Relaxed point defects in Y3BiO6 (R-3)

Each is one defect in a periodic cell, named by the atoms that it adds and removes. Nearby atoms may have rearranged, and its site needn't be the most stable one. Unless it was free, the lattice is the bulk crystal's, which may come from another functional.

V in place of one Y atom (Bi6O36VY17, charge +2), loosely relaxed in r2SCAN:
60
Lattice="4.843 -8.3884 0 -4.843 -8.3884 0 0 0 -11.4793" pbc="T T T"
O 2.083 -11.299 -10.749
O -0.891 -9.272 -10.669
O -1.223 -13.225 -10.515
Y 0.805 -7.81 -10.064
Y -2.386 -5.213 -10.055
Y 1.507 -3.713 -10.012
O 0.624 -1.567 -9.852
O 0.597 -15.039 -9.841
O 3.15 -7.966 -9.806
Bi 0.103 -11.207 -9.527
V -1.152 -14.711 -9.304
O -0.573 -4.039 -9.292
O -1.168 -6.928 -9.203
O 1.745 -5.892 -9.246
Y 3.372 -10.407 -9.018
Y -2.48 -8.794 -9.034
O 1.17 -9.501 -8.493
O -2.03 -10.947 -8.42
O 1.459 -12.521 -8.316
O -0.874 -14.577 -7.622
Bi -0.006 -5.597 -7.597
O 3.623 -10.134 -6.84
O -2.753 -8.642 -6.847
Y 0.989 -13.337 -6.356
Y -2.342 -10.907 -6.246
Y 1.466 -9.327 -6.225
O 0.65 -7.199 -6.09
O -1.645 -5.381 -6.048
O 1.032 -4.226 -5.995
Bi -4.808 -8.42 -5.809
O -1.019 -12.666 -5.523
O -0.631 -9.646 -5.385
O 1.698 -11.453 -5.31
Y -1.465 -7.532 -5.215
Y 2.334 -5.897 -5.181
Y -0.92 -3.365 -5.192
O 2.808 -8.16 -4.662
O -3.655 -6.736 -4.664
O 0.796 -1.711 -4.627
Bi -0.036 -11.267 -3.806
O -1.226 -7.301 -3.013
O 2.097 -5.788 -3.023
O -0.804 -3.674 -2.991
Y 2.46 -8.089 -2.443
Y -3.379 -6.5 -2.444
Y 0.926 -2.238 -2.375
O 1.052 -9.867 -2.349
O 0.628 -12.802 -2.193
O -1.711 -10.971 -2.188
Bi -0.01 -5.607 -1.858
O -0.642 -15.246 -1.582
O 3.819 -9.711 -1.497
O -3.16 -8.619 -1.487
Y -1.474 -13.151 -1.352
Y 2.378 -11.509 -1.434
Y -0.893 -8.99 -1.404
O 0.887 -7.528 -0.783
O -2.061 -5.39 -0.786
O 1.257 -3.927 -0.724
Bi -4.833 -8.378 -0.042

V in place of one Y atom (Bi6O36VY17, atomic moments summing to 1.8 μB), loosely relaxed in r2SCAN:
60
Lattice="4.843 -8.3884 0 -4.843 -8.3884 0 0 0 -11.4793" pbc="T T T"
Bi -0.013 -16.665 -11.398
O 2.032 -11.314 -10.758
O -0.879 -9.265 -10.682
O -1.195 -13.242 -10.562
Y 0.855 -7.83 -10.051
Y -2.41 -5.28 -10.068
Y 1.505 -3.726 -10.027
O 0.626 -1.575 -9.938
O 3.114 -8.086 -9.779
O -3.853 -6.981 -9.756
Bi 0.047 -11.246 -9.54
O -0.593 -4.026 -9.361
O -1.065 -6.929 -9.193
Y 3.351 -10.374 -9.081
Y -2.494 -8.703 -9.068
V 3.639 -6.324 -9.141
O 1.672 -5.883 -9.139
O 1.13 -9.553 -8.473
O -2.083 -10.978 -8.418
O 1.365 -12.62 -8.346
Bi -0.044 -5.557 -7.633
O -0.829 -14.724 -7.262
O 3.616 -10.16 -6.89
O -2.737 -8.613 -6.856
Y 0.932 -13.372 -6.351
Y 1.465 -9.323 -6.25
Y -2.361 -10.872 -6.24
O 0.646 -7.181 -6.148
O -1.696 -5.361 -5.98
O 1.049 -4.216 -5.996
Bi -4.821 -8.391 -5.853
O -1.025 -12.576 -5.487
O -0.625 -9.61 -5.393
O 1.693 -11.416 -5.307
Y 2.389 -5.9 -5.286
Y -1.468 -7.501 -5.235
Y -0.919 -3.356 -5.197
O 2.794 -8.166 -4.686
O -3.694 -6.746 -4.66
O 0.817 -1.743 -4.612
Bi -0.036 -11.224 -3.809
O 2.086 -5.777 -3.082
O -1.219 -7.294 -3.044
O -0.808 -3.672 -3
Y 2.486 -8.071 -2.456
Y -3.379 -6.5 -2.441
Y 0.911 -2.176 -2.357
O 1.052 -9.835 -2.331
O 0.642 -12.777 -2.217
O -1.708 -10.941 -2.164
Bi 0.016 -5.593 -1.903
O -0.64 -15.197 -1.649
O 3.799 -9.707 -1.54
O -3.15 -8.585 -1.482
Y -1.461 -13.135 -1.361
Y 2.385 -11.486 -1.435
Y -0.903 -8.957 -1.397
O 0.906 -7.496 -0.786
O -2.057 -5.388 -0.803
O 1.25 -3.934 -0.748

V in place of one Y atom (Bi6O36VY17, charge -2, atomic moments summing to 3.4 μB), loosely relaxed in r2SCAN:
60
Lattice="4.843 -8.3884 0 -4.843 -8.3884 0 0 0 -11.4793" pbc="T T T"
Bi -0.037 -16.595 -11.427
O -1.238 -13.123 -10.749
O -0.881 -9.19 -10.655
O 2.108 -11.37 -10.64
Y -2.401 -5.254 -10.061
Y 1.536 -3.749 -10.088
O 0.637 -1.537 -10.113
Y 0.948 -7.781 -10.038
O 3.17 -8.107 -9.9
O -3.775 -7.045 -9.823
O -0.584 -3.995 -9.302
Bi -0.027 -11.232 -9.198
O -1.035 -6.897 -9.21
V -0.896 -14.555 -9.132
Y 3.415 -10.262 -9.139
Y -2.471 -8.699 -9.111
O 1.739 -5.821 -9.109
O 0.91 -13.178 -8.464
O -2.317 -10.966 -8.45
O 1.296 -9.394 -8.485
Bi 0.006 -5.538 -7.677
O -0.817 -14.951 -6.868
O 3.636 -10.148 -6.903
O -2.756 -8.575 -6.877
Y 0.877 -13.397 -6.282
Y 1.452 -9.328 -6.281
Y -2.37 -10.867 -6.236
O 0.639 -7.194 -6.134
O -1.721 -5.33 -6.024
O 1.066 -4.245 -6.021
Bi -0.001 -16.755 -5.797
O -1.056 -12.57 -5.389
O -0.647 -9.584 -5.39
O 1.704 -11.403 -5.316
Y -1.465 -7.48 -5.27
Y 2.383 -5.95 -5.292
Y -0.898 -3.364 -5.209
O 2.751 -8.228 -4.646
O -3.647 -6.719 -4.647
O 0.909 -1.922 -4.554
Bi -0.013 -11.173 -3.798
O -1.195 -7.291 -3.072
O 1.992 -5.803 -3.099
O -0.877 -3.679 -3.001
Y -3.364 -6.486 -2.453
Y 2.463 -8.073 -2.446
O 0.671 -12.749 -2.257
Y 0.91 -2.176 -2.346
O -1.694 -10.932 -2.162
O 1.047 -9.837 -2.229
Bi 0.007 -5.585 -1.933
O -0.646 -15.169 -1.811
O -3.13 -8.582 -1.56
O 3.777 -9.712 -1.535
Y -1.454 -13.111 -1.414
Y 2.372 -11.491 -1.348
Y -0.915 -8.957 -1.348
O 0.911 -7.463 -0.787
O -2.105 -5.409 -0.779
O 1.211 -3.93 -0.815

V in place of one Y atom (Bi6O36VY17, charge -4, atomic moments summing to 1.8 μB), loosely relaxed in r2SCAN:
60
Lattice="4.843 -8.3884 0 -4.843 -8.3884 0 0 0 -11.4793" pbc="T T T"
Bi 4.738 -8.219 -11.458
O 2.437 -11.41 -10.88
O -1.391 -13.485 -10.662
O -1.017 -8.989 -10.726
Y -2.258 -5.245 -10.147
Y 1.502 -3.797 -10.097
O 0.545 -1.53 -10.116
Y 0.777 -7.787 -10.018
O -3.843 -6.924 -9.827
O 3.067 -8.106 -9.669
Y -2.571 -8.679 -9.161
O -0.457 -3.98 -9.225
Y 3.342 -10.417 -9.149
V 3.622 -6.356 -9.141
O -1.098 -6.945 -8.97
Bi -0.012 -11.432 -8.877
O 1.671 -5.89 -8.915
O -2.393 -10.917 -8.529
O 1.14 -9.538 -8.497
O 1.814 -12.697 -8.298
Bi -0.096 -5.5 -7.575
O -0.71 -14.695 -7.257
O 3.592 -10.171 -6.904
O -2.759 -8.628 -6.908
Y 0.958 -13.305 -6.354
Y -2.29 -10.907 -6.356
Y 1.453 -9.33 -6.291
O 0.648 -7.182 -6.12
Bi -4.808 -8.392 -5.932
O 1.094 -4.182 -5.95
O -1.695 -5.339 -5.786
O -0.632 -9.591 -5.507
O -1.021 -12.615 -5.405
O 1.705 -11.368 -5.265
Y -1.479 -7.528 -5.258
Y 2.402 -5.901 -5.26
Y -0.901 -3.333 -5.155
O 2.797 -8.19 -4.74
O -3.741 -6.757 -4.747
O 0.862 -1.702 -4.645
Bi -0.079 -11.169 -3.842
O -1.388 -7.584 -3.119
O 2.267 -5.771 -3.132
O -0.858 -3.484 -3.019
Y 2.472 -8.018 -2.52
Y -3.358 -6.536 -2.531
O 0.613 -12.747 -2.382
O 1.048 -9.827 -2.387
Y 0.874 -2.168 -2.381
O -1.703 -10.911 -2.182
O -0.583 -15.188 -1.777
O 3.782 -9.616 -1.607
Y -1.442 -13.147 -1.461
Y 2.382 -11.467 -1.529
Y -0.928 -8.974 -1.416
O -3.227 -8.595 -1.416
Bi -0.011 -5.652 -1.128
O -2.317 -5.432 -0.909
O 1.084 -7.703 -0.756
O 1.332 -3.793 -0.832

V in place of one Y atom (Bi6O36VY17, charge -3, atomic moments summing to 1.1 μB), loosely relaxed in r2SCAN:
60
Lattice="4.843 -8.3884 0 -4.843 -8.3884 0 0 0 -11.4793" pbc="T T T"
Bi -0.087 -16.617 -11.447
O 2.343 -11.386 -10.852
O -1.354 -13.466 -10.658
O -1.014 -9.047 -10.708
Y -2.341 -5.227 -10.147
Y 1.538 -3.766 -10.109
O 0.562 -1.53 -10.111
Y 0.793 -7.838 -10.041
O -3.871 -6.929 -9.789
O 3.081 -8.122 -9.735
O -0.467 -4.037 -9.377
Y 3.351 -10.441 -9.15
V 3.615 -6.365 -9.166
Y -2.561 -8.679 -9.137
O -1.09 -6.91 -9.086
O 1.639 -5.91 -9.018
Bi -0.011 -11.398 -8.811
O -2.404 -10.926 -8.49
O 1.171 -9.516 -8.491
O 1.821 -12.684 -8.266
Bi -0.095 -5.503 -7.634
O -0.75 -14.658 -7.276
O 3.615 -10.186 -6.903
O -2.729 -8.611 -6.882
Y 0.963 -13.306 -6.324
Y -2.274 -10.903 -6.319
Y 1.451 -9.342 -6.277
O 0.642 -7.177 -6.17
O 1.097 -4.189 -5.964
Bi -4.798 -8.398 -5.921
O -1.676 -5.345 -5.805
O -0.628 -9.573 -5.417
O -1.029 -12.641 -5.338
O 1.736 -11.378 -5.238
Y -1.459 -7.503 -5.223
Y 2.371 -5.906 -5.249
Y -0.886 -3.351 -5.153
O 2.79 -8.176 -4.73
O -3.71 -6.775 -4.718
O 0.835 -1.704 -4.628
Bi -0.057 -11.182 -3.809
O 2.113 -5.789 -3.069
O -1.286 -7.423 -3.038
O -0.805 -3.592 -2.964
Y 2.466 -8.054 -2.503
Y -3.388 -6.52 -2.507
Y 0.898 -2.156 -2.365
O 0.609 -12.759 -2.322
O 1.051 -9.834 -2.336
O -1.701 -10.909 -2.192
O -0.623 -15.192 -1.785
O 3.789 -9.645 -1.594
Bi -0.012 -5.605 -1.558
Y 2.38 -11.472 -1.484
O -3.206 -8.584 -1.458
Y -1.45 -13.152 -1.429
Y -0.928 -8.967 -1.39
O -2.255 -5.425 -0.91
O 1.008 -7.632 -0.792
O 1.327 -3.818 -0.84

V in place of one Y atom (Bi6O36VY17, charge -1, atomic moments summing to 2.6 μB), loosely relaxed in r2SCAN:
60
Lattice="4.843 -8.3884 0 -4.843 -8.3884 0 0 0 -11.4793" pbc="T T T"
Bi -0.064 -16.648 -11.348
O 1.954 -11.376 -10.764
O -1.223 -13.149 -10.66
O -0.865 -9.312 -10.661
Y -2.397 -5.288 -10.083
Y 1.515 -3.728 -10.064
Y 0.881 -7.856 -10.035
O 0.616 -1.564 -10
O 3.075 -8.221 -9.839
O -3.867 -6.949 -9.684
Bi 0.018 -11.325 -9.47
O -0.575 -4.039 -9.466
O -1.066 -6.95 -9.227
V -1.119 -14.631 -9.102
Y 3.302 -10.425 -9.085
Y -2.496 -8.716 -9.079
O 1.654 -5.863 -9.092
O 1.113 -9.573 -8.455
O -2.152 -10.941 -8.429
O 1.543 -12.591 -8.281
Bi -0.071 -5.538 -7.672
O -0.763 -14.823 -7.014
O 3.613 -10.167 -6.901
O -2.739 -8.569 -6.865
Y 0.964 -13.367 -6.302
Y 1.474 -9.317 -6.262
Y -2.383 -10.845 -6.24
O 0.651 -7.166 -6.222
O 1.056 -4.22 -6.065
Bi 0.017 -16.734 -5.853
O -1.681 -5.349 -5.874
O -1.023 -12.529 -5.515
O -0.614 -9.59 -5.421
Y 2.406 -5.9 -5.35
O 1.709 -11.384 -5.258
Y -1.456 -7.488 -5.239
Y -0.889 -3.348 -5.187
O 2.774 -8.16 -4.687
O -3.685 -6.756 -4.643
O 0.881 -1.828 -4.574
Bi -0.041 -11.192 -3.822
O 2.059 -5.771 -3.122
O -1.213 -7.321 -3.048
O -0.824 -3.655 -2.983
Y 2.476 -8.051 -2.463
Y -3.383 -6.516 -2.432
O 0.652 -12.772 -2.269
O 1.053 -9.826 -2.326
Y 0.911 -2.168 -2.334
O -1.71 -10.931 -2.143
Bi 0.012 -5.587 -1.925
O -0.654 -15.186 -1.705
O 3.778 -9.695 -1.496
O -3.145 -8.587 -1.474
Y -1.463 -13.119 -1.403
Y 2.365 -11.494 -1.436
Y -0.91 -8.969 -1.37
O 0.897 -7.487 -0.78
O -2.07 -5.404 -0.816
O 1.231 -3.95 -0.788

V in place of one Y atom (Bi6O36VY17, charge +1, atomic moments summing to 0.9 μB), loosely relaxed in r2SCAN:
60
Lattice="4.843 -8.3884 0 -4.843 -8.3884 0 0 0 -11.4793" pbc="T T T"
Bi -0.002 -16.718 -11.456
O 2.055 -11.313 -10.749
O -0.919 -9.234 -10.681
O -1.136 -13.258 -10.532
Y 0.842 -7.829 -10.063
Y -2.427 -5.249 -10.044
Y 1.504 -3.71 -10.016
O 0.617 -1.578 -9.89
O 3.133 -8.048 -9.831
O 0.827 -15.272 -9.734
Bi 0.056 -11.203 -9.538
O -0.588 -4.031 -9.304
V -1.146 -14.718 -9.207
O -1.106 -6.91 -9.176
O 1.745 -5.898 -9.228
Y 3.355 -10.374 -9.058
Y -2.526 -8.697 -9.055
O 1.154 -9.519 -8.473
O -2.067 -10.954 -8.423
O 1.365 -12.563 -8.334
Bi 0.002 -5.578 -7.63
O -0.852 -14.633 -7.505
O 3.621 -10.133 -6.858
O -2.756 -8.626 -6.85
Y 0.97 -13.346 -6.353
Y -2.343 -10.887 -6.253
Y 1.459 -9.323 -6.233
O 0.654 -7.188 -6.101
O -1.657 -5.369 -6.062
O 1.043 -4.206 -5.972
Bi -4.81 -8.412 -5.81
O -1.024 -12.642 -5.515
O -0.633 -9.627 -5.391
O 1.696 -11.443 -5.315
Y -1.462 -7.512 -5.235
Y 2.339 -5.886 -5.192
Y -0.92 -3.367 -5.198
O 2.804 -8.156 -4.667
O -3.659 -6.728 -4.672
O 0.79 -1.712 -4.623
Bi -0.042 -11.251 -3.801
O -1.205 -7.271 -3.037
O 2.072 -5.78 -3.033
O -0.803 -3.691 -3
Y 2.472 -8.094 -2.439
Y -3.38 -6.501 -2.448
Y 0.918 -2.212 -2.362
O 1.046 -9.865 -2.346
O 0.633 -12.789 -2.214
O -1.708 -10.967 -2.184
Bi -0.007 -5.601 -1.858
O -0.647 -15.221 -1.627
O 3.801 -9.722 -1.523
O -3.147 -8.609 -1.537
Y 2.382 -11.505 -1.431
Y -0.906 -8.975 -1.406
Y -1.458 -13.146 -1.338
O 0.896 -7.529 -0.791
O -2.083 -5.399 -0.783
O 1.271 -3.923 -0.721

Ag in place of one Y atom (AgBi6O36Y17, charge -2), loosely relaxed in r2SCAN:
60
Lattice="4.843 -8.3884 0 -4.843 -8.3884 0 0 0 -11.4793" pbc="T T T"
Bi -0.031 -16.666 -11.365
O -1.215 -12.576 -10.866
O 1.965 -11.474 -10.707
O -0.891 -9.274 -10.671
O 2.947 -8.555 -10.299
Y 0.901 -7.846 -10.093
Y 1.507 -3.693 -10.109
Y -2.402 -5.31 -10.022
O 0.621 -1.572 -9.946
O -3.738 -7.062 -9.775
Bi -0.017 -11.265 -9.509
O 1.627 -5.844 -9.398
O -0.63 -4.03 -9.317
Y 3.311 -10.361 -9.104
O -1.048 -6.963 -9.113
Ag -0.983 -14.61 -8.989
Y -2.473 -8.725 -9.025
O -2.158 -10.994 -8.395
O 1.223 -9.437 -8.403
O 1.191 -12.835 -8.338
Bi 0.068 -5.57 -7.714
O 3.669 -10.079 -6.882
O -2.784 -8.585 -6.818
O -0.797 -14.893 -6.662
Y 0.934 -13.408 -6.263
Y 1.508 -9.278 -6.251
Y -2.381 -10.866 -6.201
O 0.686 -7.165 -6.11
O -1.65 -5.359 -6.074
O 1.084 -4.241 -6.024
Bi 0.003 -16.745 -5.703
O -1.019 -12.504 -5.358
O 1.729 -11.414 -5.395
O -0.614 -9.58 -5.449
Y -1.436 -7.471 -5.259
Y 2.397 -5.912 -5.23
Y -0.883 -3.368 -5.243
O -3.576 -6.704 -4.595
O 0.892 -1.928 -4.578
O 2.746 -8.213 -4.546
Bi 0.045 -11.141 -3.842
O -1.181 -7.317 -3.063
O 2.039 -5.787 -3.047
O -0.919 -3.668 -3.05
Y -3.372 -6.507 -2.408
Y 0.885 -2.187 -2.388
O 0.667 -12.759 -2.305
O -1.703 -10.931 -2.303
Y 2.462 -8.066 -2.347
O 1.058 -9.832 -2.167
Bi -0.016 -5.586 -1.933
O -0.656 -15.148 -1.633
O -3.139 -8.62 -1.594
Y -1.465 -13.038 -1.474
O 3.814 -9.718 -1.535
Y 2.374 -11.493 -1.391
Y -0.932 -8.974 -1.39
O 0.786 -7.439 -0.82
O -2.09 -5.429 -0.782
O 1.169 -3.887 -0.834

Ag in place of one Y atom (AgBi6O36Y17), loosely relaxed in r2SCAN:
60
Lattice="4.843 -8.3884 0 -4.843 -8.3884 0 0 0 -11.4793" pbc="T T T"
Bi 4.816 -8.344 -11.448
O -1.213 -12.492 -10.835
O 1.947 -11.438 -10.677
O -0.803 -9.315 -10.619
O 3.087 -8.399 -10.335
O -3.719 -7.15 -10.207
Y 0.916 -7.776 -10.077
Y -2.375 -5.275 -10.066
Y 1.484 -3.718 -10.109
O 0.603 -1.508 -10.132
Bi -0.024 -11.252 -9.467
O 1.604 -5.806 -9.353
O -0.648 -3.969 -9.28
O -1.094 -6.946 -9.188
Y 3.32 -10.31 -9.095
Y -2.458 -8.713 -9.079
Ag -0.983 -14.411 -8.915
O -2.257 -10.93 -8.458
O 1.328 -9.345 -8.452
O 1.097 -13.075 -8.406
Bi 0.01 -5.565 -7.656
O 3.672 -10.078 -6.889
O -2.802 -8.541 -6.862
O -0.821 -14.916 -6.633
Y 0.923 -13.436 -6.257
Y 1.507 -9.246 -6.258
Y -2.418 -10.856 -6.238
O 0.656 -7.151 -6.064
O -1.672 -5.356 -6.007
O 1.052 -4.243 -6.047
Bi -0.002 -16.747 -5.688
O -0.63 -9.599 -5.47
O -1.033 -12.48 -5.371
O 1.688 -11.402 -5.421
Y -1.472 -7.499 -5.229
Y 2.399 -5.905 -5.22
Y -0.911 -3.338 -5.234
O 0.923 -1.932 -4.558
O 2.737 -8.236 -4.526
O -3.612 -6.708 -4.541
Bi 0.02 -11.135 -3.889
O -1.305 -7.435 -2.994
O 2.201 -5.831 -2.995
O -0.938 -3.54 -3.011
Y -3.341 -6.494 -2.372
Y 0.889 -2.23 -2.393
O 0.652 -12.792 -2.276
Y 2.439 -8.05 -2.348
O -1.726 -10.907 -2.249
O 1.075 -9.804 -2.136
Bi -0.007 -5.587 -1.997
O -0.608 -15.237 -1.366
Y -1.451 -13.013 -1.428
Y 2.34 -11.497 -1.384
O 3.868 -9.656 -1.398
Y -0.9 -8.997 -1.34
O -3.24 -8.617 -1.342
O 1.145 -3.98 -0.858
O 0.758 -7.38 -0.823
O -1.988 -5.356 -0.831

Ag in place of one Y atom (AgBi6O36Y17, charge +2), loosely relaxed in r2SCAN:
60
Lattice="4.843 -8.3884 0 -4.843 -8.3884 0 0 0 -11.4793" pbc="T T T"
Bi -0.012 -16.747 -11.472
O -1.257 -12.632 -10.75
O 2.074 -11.452 -10.64
O -0.828 -9.18 -10.596
O 3.138 -8.328 -10.272
O -3.673 -7.17 -10.224
Y 0.935 -7.808 -10.059
Y -2.418 -5.271 -10.064
Y 1.507 -3.697 -10.079
O 0.603 -1.534 -10.121
Bi -0.01 -11.263 -9.501
Y 3.344 -10.271 -9.06
Y -2.471 -8.715 -9.056
O 1.527 -5.804 -9.071
Ag -0.966 -14.508 -8.954
O -1.066 -6.872 -8.993
O -0.629 -4.042 -9.044
O -2.19 -10.909 -8.48
O 1.342 -9.395 -8.47
O 1.015 -13.02 -8.448
Bi -0.029 -5.575 -7.66
O 3.691 -10 -6.837
O -2.874 -8.572 -6.827
O -0.798 -14.977 -6.643
Y 0.869 -13.417 -6.291
Y -2.387 -10.841 -6.256
Y 1.494 -9.274 -6.268
O 0.612 -7.077 -6.279
O -1.61 -5.361 -6.262
O 0.982 -4.298 -6.286
Bi -0.004 -16.748 -5.629
O -0.629 -9.565 -5.468
O -1.077 -12.502 -5.42
O 1.699 -11.429 -5.431
Y -1.496 -7.501 -5.246
Y 2.407 -5.92 -5.247
Y -0.919 -3.324 -5.243
O 2.602 -8.174 -4.582
O -3.516 -6.583 -4.595
O 0.94 -2.08 -4.603
Bi 0.007 -11.151 -3.843
O -1.276 -7.403 -3.019
O 2.182 -5.804 -3.019
O -0.932 -3.576 -3.027
Y 2.418 -8.041 -2.363
Y -3.326 -6.459 -2.385
Y 0.907 -2.258 -2.394
O 0.643 -12.769 -2.254
O -1.707 -10.913 -2.224
O 1.061 -9.816 -2.168
Bi -0.005 -5.583 -1.967
O -0.605 -15.248 -1.385
Y -1.459 -13.037 -1.405
Y 2.363 -11.493 -1.381
O 3.865 -9.657 -1.41
O -3.243 -8.614 -1.381
Y -0.906 -8.965 -1.342
O 0.801 -7.386 -0.789
O -1.998 -5.359 -0.805
O 1.149 -3.969 -0.807

Ag in place of one Y atom (AgBi6O36Y17, charge -4), loosely relaxed in r2SCAN:
60
Lattice="4.843 -8.3884 0 -4.843 -8.3884 0 0 0 -11.4793" pbc="T T T"
Bi -0.009 -16.63 -11.297
O -1.179 -12.566 -10.837
O 1.988 -11.426 -10.641
O -0.916 -9.276 -10.642
O 2.988 -8.508 -10.195
Y 0.911 -7.841 -10.153
Y 1.508 -3.661 -10.162
Y -2.426 -5.315 -10.017
O 0.634 -1.551 -9.876
O -3.746 -7.062 -9.625
Bi -0.02 -11.242 -9.477
O 1.641 -5.826 -9.514
O -0.633 -4.015 -9.322
O -1.035 -6.965 -9.161
Y 3.336 -10.34 -9.067
Y -2.457 -8.715 -8.973
Ag -1.017 -14.6 -8.933
O 1.093 -12.859 -8.352
O -2.136 -10.97 -8.377
O 1.252 -9.456 -8.389
Bi 0.106 -5.582 -7.793
O 3.726 -10.028 -6.839
O -2.834 -8.571 -6.769
O -0.82 -14.957 -6.607
Y 0.911 -13.432 -6.271
O -1.686 -5.383 -6.302
Y -2.37 -10.843 -6.187
Y 1.525 -9.292 -6.239
O 0.729 -7.199 -6.236
O 1.108 -4.204 -6.176
Bi 0.006 -16.762 -5.597
O 1.76 -11.466 -5.451
O -0.599 -9.546 -5.478
O -1.042 -12.511 -5.377
Y -1.372 -7.396 -5.252
Y 2.321 -5.901 -5.22
Y -0.851 -3.474 -5.234
O -3.51 -6.622 -4.578
O 0.91 -2.008 -4.555
O 2.674 -8.225 -4.508
Bi 0.067 -11.147 -3.834
O -1.287 -7.527 -3.045
O 2.234 -5.789 -3.023
O -1.04 -3.462 -3.03
Bi -0.041 -5.581 -2.736
O 0.616 -12.76 -2.353
O -1.669 -10.909 -2.36
Y 2.473 -8.105 -2.267
Y -3.404 -6.522 -2.34
Y 0.873 -2.152 -2.317
O 1.075 -9.919 -2.167
O -0.653 -15.16 -1.554
O -3.157 -8.639 -1.496
Y -1.496 -13.008 -1.445
O 3.813 -9.697 -1.388
Y -0.899 -8.974 -1.365
Y 2.366 -11.561 -1.331
O 0.864 -7.625 -0.828
O 1.278 -3.712 -0.83
O -2.373 -5.431 -0.715

Ag in place of one Y atom (AgBi6O36Y17, charge -3, atomic moments summing to 0.7 μB), loosely relaxed in r2SCAN:
60
Lattice="4.843 -8.3884 0 -4.843 -8.3884 0 0 0 -11.4793" pbc="T T T"
Bi -0.018 -16.648 -11.327
O -1.205 -12.546 -10.855
O 1.977 -11.46 -10.67
O -0.891 -9.271 -10.653
O 2.949 -8.541 -10.26
Y 0.9 -7.829 -10.153
Y 1.498 -3.681 -10.164
Y -2.4 -5.314 -10.05
O 0.624 -1.57 -9.91
O -3.724 -7.056 -9.703
Bi -0.018 -11.256 -9.481
O 1.638 -5.831 -9.47
O -0.632 -4.029 -9.316
Y 3.319 -10.352 -9.086
O -1.032 -6.959 -9.134
Ag -0.987 -14.608 -8.978
Y -2.461 -8.721 -9.006
O 1.148 -12.864 -8.357
O -2.16 -10.991 -8.386
O 1.235 -9.43 -8.398
Bi 0.094 -5.577 -7.747
O 3.693 -10.061 -6.86
O -2.795 -8.576 -6.799
O -0.823 -14.915 -6.637
Y 0.922 -13.42 -6.274
Y -2.379 -10.857 -6.192
Y 1.51 -9.284 -6.247
O -1.659 -5.372 -6.177
O 0.705 -7.175 -6.141
O 1.09 -4.229 -6.063
Bi 0.007 -16.751 -5.664
O -0.609 -9.567 -5.468
O -1.027 -12.502 -5.362
O 1.74 -11.442 -5.43
Y -1.407 -7.442 -5.237
Y 2.368 -5.904 -5.203
Y -0.874 -3.413 -5.219
O -3.546 -6.664 -4.591
O 0.895 -1.952 -4.566
O 2.722 -8.224 -4.528
Bi 0.058 -11.142 -3.843
O -1.279 -7.481 -3.029
O 2.188 -5.795 -3.008
O -0.999 -3.509 -3.018
Y -3.39 -6.525 -2.375
Y 0.87 -2.164 -2.352
O 0.642 -12.761 -2.342
O -1.691 -10.921 -2.347
Y 2.481 -8.086 -2.31
Bi -0.026 -5.59 -2.257
O 1.066 -9.867 -2.162
O -0.639 -15.155 -1.572
Y -1.46 -13.02 -1.462
O -3.164 -8.644 -1.515
Y 2.361 -11.514 -1.363
O 3.81 -9.696 -1.439
Y -0.929 -8.992 -1.378
O 0.811 -7.498 -0.884
O 1.21 -3.829 -0.884
O -2.199 -5.429 -0.802

Ag in place of one Y atom (AgBi6O36Y17, charge -1, atomic moments summing to 0.9 μB), loosely relaxed in r2SCAN:
60
Lattice="4.843 -8.3884 0 -4.843 -8.3884 0 0 0 -11.4793" pbc="T T T"
Bi -0.025 -16.714 -11.418
O -1.207 -12.555 -10.851
O 1.97 -11.457 -10.702
O -0.842 -9.297 -10.654
O 3.01 -8.475 -10.298
Y 0.904 -7.815 -10.083
Y -2.377 -5.291 -10.061
Y 1.505 -3.716 -10.114
O -3.735 -7.1 -10.005
O 0.624 -1.557 -10.033
Bi -0.015 -11.275 -9.492
O 1.614 -5.829 -9.372
O -0.631 -4.007 -9.297
O -1.078 -6.958 -9.153
Y 3.325 -10.343 -9.105
Y -2.46 -8.733 -9.066
Ag -0.969 -14.572 -8.962
O 1.163 -12.949 -8.376
O -2.191 -10.972 -8.43
O 1.276 -9.409 -8.433
Bi 0.039 -5.577 -7.693
O 3.676 -10.084 -6.891
O -2.789 -8.569 -6.855
O -0.799 -14.908 -6.662
Y 0.934 -13.422 -6.263
Y 1.51 -9.27 -6.26
Y -2.392 -10.863 -6.225
O 0.676 -7.166 -6.092
O -1.659 -5.362 -6.038
O 1.074 -4.246 -6.048
Bi 0.009 -16.756 -5.705
O -0.618 -9.595 -5.466
O -1.023 -12.498 -5.376
O 1.716 -11.411 -5.408
Y -1.451 -7.492 -5.254
Y 2.402 -5.914 -5.238
Y -0.89 -3.36 -5.246
O -3.591 -6.712 -4.572
O 0.914 -1.936 -4.57
O 2.75 -8.226 -4.547
Bi 0.033 -11.145 -3.869
O -1.24 -7.382 -3.039
O 2.132 -5.816 -3.03
O -0.911 -3.616 -3.039
Y 2.455 -8.064 -2.359
Y -3.346 -6.503 -2.397
Y 0.893 -2.215 -2.39
O 0.665 -12.781 -2.303
O -1.709 -10.922 -2.28
O 1.07 -9.825 -2.165
Bi -0.003 -5.595 -1.974
O -0.625 -15.194 -1.504
Y -1.449 -13.032 -1.452
O 3.838 -9.698 -1.49
O -3.178 -8.619 -1.46
Y 2.367 -11.501 -1.398
Y -0.91 -8.988 -1.369
O 1.166 -3.945 -0.852
O 0.783 -7.421 -0.823
O -2.027 -5.391 -0.819
